Relaxed crystal structures

Na3VO4 (Pmn21), relaxed in PBE:
{"group": "Pmn2_1", "cell": {"a": 7.098, "b": 6.144, "c": 5.627}, "sites": [["Na", "4b", 0.2452, 0.325, 0.98], ["Na", "2a", 0.5, 0.849, 0.9782], ["V", "2a", 0, 0.8225, -0.0112], ["O", "4b", 0.2011, 0.6903, 0.8897], ["O", "2a", 0, 0.0901, 0.8924], ["O", "2a", 0.5, 0.1818, 0.7945]]}

Cs2LiVO4 (Cmc21), relaxed in PBE:
{"group": "Cmc2_1", "cell": {"a": 6.089, "b": 12.547, "c": 8.292}, "sites": [["Cs", "4a", 0, 0.107, 0.673], ["Cs", "4a", 0, 0.4266, 0.8015], ["Li", "4a", 0, 0.2955, 0.3916], ["V", "4a", 0, 0.2013, 0.1105], ["O", "4a", 0, 0.3362, 0.1551], ["O", "4a", 0, 0.1402, 0.2969], ["O", "8b", 0.2337, 0.1663, 0.0047]]}

Cs3VO4 (Pmmn), relaxed in PBE:
{"group": "Pmmn", "origin": 2, "cell": {"a": 6.432, "b": 8.978, "c": 6.756}, "sites": [["Cs", "2a", 0.25, 0.25, 0.2142], ["Cs", "4e", 0.25, 0.0073, 0.7224], ["V", "2b", 0.25, 0.75, 0.2957], ["O", "4e", 0.25, 0.5902, 0.153], ["O", "4f", 0.5317, 0.25, 0.5523]]}

Cs3VO4 (Pmn21), relaxed in PBE:
{"group": "Pmn2_1", "cell": {"a": 8.592, "b": 7.534, "c": 6.602}, "sites": [["Cs", "4b", 0.2376, 0.3298, 0.98], ["Cs", "2a", 0.5, 0.8777, 0.977], ["V", "2a", 0, 0.8183, 1.0009], ["O", "4b", 0.1665, 0.7176, 0.9064], ["O", "2a", 0, 0.0432, 0.9434], ["O", "2a", 0.5, 0.2053, 0.7626]]}

K3VO4 (Pmn21), relaxed in PBE:
{"group": "Pmn2_1", "cell": {"a": 7.881, "b": 6.854, "c": 6.183}, "sites": [["K", "4b", 0.2421, 0.3215, 0.98], ["K", "2a", 0.5, 0.8605, 0.9771], ["V", "2a", 0, 0.8167, 0.993], ["O", "4b", 0.1816, 0.6991, 0.9019], ["O", "2a", 0, 0.0581, 0.9083], ["O", "2a", 0.5, 0.1896, 0.772]]}

Tl3VO4 (Imm2), relaxed in PBE:
{"group": "Imm2", "cell": {"a": 5.973, "b": 8.426, "c": 6.768}, "sites": [["Tl", "4d", 0, 0.2662, 0.455], ["Tl", "2b", 0, 0.5, 0.9028], ["V", "2a", 0, 0, -0.0442], ["O", "4c", 0.2432, 0, 0.099], ["O", "4d", 0, 0.1683, 0.8125]]}

CsMgVO4 (P63), relaxed in PBE:
{"group": "P6_3", "cell": {"a": 5.737, "c": 9.567}, "sites": [["Cs", "2a", 0, 0, 0.25], ["Mg", "2b", "1/3", "2/3", 0.0622], ["V", "2b", "1/3", "2/3", 0.4475], ["O", "2b", "1/3", "2/3", 0.2676], ["O", "6c", 0.616, 0.5895, 0.0045]]}
